Relaxed point defects in ZnAlSbTe (R3m)

Each is one defect in a periodic cell, named by the atoms that it adds and removes. Nearby atoms may have rearranged, and its site needn't be the most stable one. Unless it was free, the lattice is the bulk crystal's, which may come from another functional.

One interstitial H atom (Al12HSb12Te12Zn12, charge +1), loosely relaxed in r2SCAN:
49
Lattice="-8.698 2.5109 -7.0939 -2.1745 -8.7881 -7.0939 -10.8725 1.2554 7.0939" pbc="T T T"
H -10.771 -6.266 -12.913
Sb -10.833 -6.263 -11.153
Al -10.844 -3.632 -10.63
Te -4.37 -7.481 -8.033
Te -15.205 -3.746 -8.008
Te -10.849 -3.744 -7.98
Te -6.497 -3.747 -8.014
Te -8.666 -0.048 -8.038
Zn -17.362 -5.037 -7.083
Zn -13.044 -4.996 -7.07
Zn -8.662 -4.997 -7.073
Zn -15.216 -1.244 -7.072
Zn -10.882 -1.232 -7.061
Sb -17.367 -4.985 -4.472
Sb -13.019 -5.005 -4.459
Sb -8.653 -4.996 -4.466
Sb -4.339 -4.996 -4.458
Sb -10.84 -1.258 -4.455
Sb -6.497 -1.255 -4.454
Sb -19.526 -1.249 -4.477
Sb -15.191 -1.236 -4.462
Sb -13.029 2.539 -4.448
Al -15.198 -6.254 -3.621
Al -10.827 -6.252 -3.639
Al -6.497 -6.255 -3.574
Al -17.352 -2.483 -3.583
Al -13.025 -2.497 -3.595
Al -8.666 -2.498 -3.575
Al -4.313 -2.49 -3.583
Al -15.197 1.269 -3.594
Al -10.939 1.213 -3.533
Al -6.384 1.211 -3.518
Te -10.798 -6.236 -0.963
Te -13.023 -2.483 -0.925
Te -8.68 -2.499 -0.916
Te -4.335 -2.504 -0.916
Te -15.19 1.266 -0.926
Te -10.849 1.27 -0.884
Te -6.482 1.263 -0.871
Zn -15.186 -3.713 0.025
Zn -10.871 -3.731 0.008
Zn -17.335 0.009 0.03
Zn -13.031 0.016 0.031
Zn -8.675 -0.004 0.027
Zn -4.323 -0.025 0.042
Sb -13.021 0.016 2.642
Sb -8.669 0.014 2.636
Al -10.841 -1.248 3.47
Zn -10.849 1.268 6.547

One interstitial H atom (Al12HSb12Te12Zn12, charge -1), loosely relaxed in r2SCAN:
49
Lattice="-8.698 2.5109 -7.0939 -2.1745 -8.7881 -7.0939 -10.8725 1.2554 7.0939" pbc="T T T"
Sb -10.921 -6.308 -11.602
Al -10.902 -3.791 -10.767
Te -4.366 -7.532 -8.058
Te -10.925 -3.753 -8.106
Te -6.557 -3.783 -8.074
Te -8.71 -0.02 -8.065
Te -15.251 -3.742 -7.975
Zn -8.783 -5.08 -7.272
Zn -13.069 -5.051 -7.131
Zn -17.419 -5.038 -7.113
Zn -15.212 -1.251 -7.016
Zn -10.881 -1.271 -6.996
Sb -8.897 -5.134 -4.684
Sb -4.3 -4.941 -4.554
Sb -6.43 -1.254 -4.557
Sb -17.426 -5.003 -4.5
Sb -13.097 -4.99 -4.506
Sb -19.569 -1.296 -4.497
Sb -10.627 -1.368 -4.395
Sb -15.13 -1.207 -4.419
Sb -13.021 2.782 -4.389
Al -10.985 -6.344 -3.663
Al -10.957 1.207 -3.707
Al -6.555 1.239 -3.676
Al -15.115 1.348 -3.652
Al -15.246 -6.244 -3.63
Al -17.341 -2.482 -3.643
Al -12.913 -2.473 -3.649
Al -4.261 -2.459 -3.617
Al -6.615 -5.675 -3.486
Al -8.241 -2.877 -3.492
H -6.871 -3.972 -2.998
Te -10.891 -6.296 -0.99
Te -13.03 -2.51 -0.969
Te -10.876 1.248 -0.996
Te -6.534 1.193 -1.015
Te -15.205 1.258 -0.972
Te -8.692 -2.553 -0.88
Te -4.336 -2.501 -0.916
Zn -15.226 -3.755 -0.067
Zn -17.392 -0.002 -0.069
Zn -10.89 -3.793 -0.017
Zn -13.029 0.003 -0.011
Zn -8.73 -0.011 -0.036
Zn -4.363 0.004 0.105
Sb -8.689 -0.062 2.587
Sb -12.976 0.039 2.605
Al -10.852 -1.297 3.459
Zn -10.888 1.241 7.065

One interstitial H atom (Al12HSb12Te12Zn12, atomic moments summing to 0.5 μB), loosely relaxed in r2SCAN:
49
Lattice="-8.698 2.5109 -7.0939 -2.1745 -8.7881 -7.0939 -10.8725 1.2554 7.0939" pbc="T T T"
H -10.738 -6.213 -12.978
Sb -10.859 -6.273 -10.988
Al -10.843 -3.678 -10.602
Te -4.36 -7.496 -8.071
Te -8.678 -0.033 -8.078
Te -15.194 -3.747 -8.019
Te -6.483 -3.74 -8.035
Te -10.833 -3.703 -7.947
Zn -17.376 -5.018 -7.111
Zn -13.026 -4.997 -7.079
Zn -8.64 -4.993 -7.1
Zn -15.213 -1.241 -7.076
Zn -10.86 -1.201 -7.045
Sb -17.389 -4.998 -4.497
Sb -13.026 -5.008 -4.469
Sb -8.635 -4.989 -4.495
Sb -4.321 -5.014 -4.46
Sb -19.547 -1.267 -4.5
Sb -15.196 -1.241 -4.462
Sb -6.502 -1.238 -4.46
Sb -10.847 -1.234 -4.433
Sb -13.012 2.518 -4.429
Al -10.81 -6.242 -3.675
Al -15.217 -6.253 -3.634
Al -6.49 -6.263 -3.588
Al -17.366 -2.494 -3.607
Al -13.022 -2.502 -3.597
Al -8.668 -2.492 -3.59
Al -4.335 -2.505 -3.583
Al -15.201 1.272 -3.598
Al -10.911 1.229 -3.477
Al -6.428 1.234 -3.508
Te -10.771 -6.224 -1.036
Te -13.028 -2.5 -0.927
Te -8.675 -2.487 -0.927
Te -4.338 -2.502 -0.915
Te -15.204 1.262 -0.928
Te -6.446 1.253 -0.854
Te -10.898 1.248 -0.829
Zn -15.193 -3.753 0.011
Zn -10.856 -3.757 -0.02
Zn -17.378 0.023 0.012
Zn -8.672 0.017 0.013
Zn -13.068 -0.012 0.059
Zn -4.291 -0.012 0.054
Sb -8.674 0.011 2.623
Sb -13.042 0.002 2.658
Al -10.849 -1.268 3.454
Zn -10.812 1.286 6.704
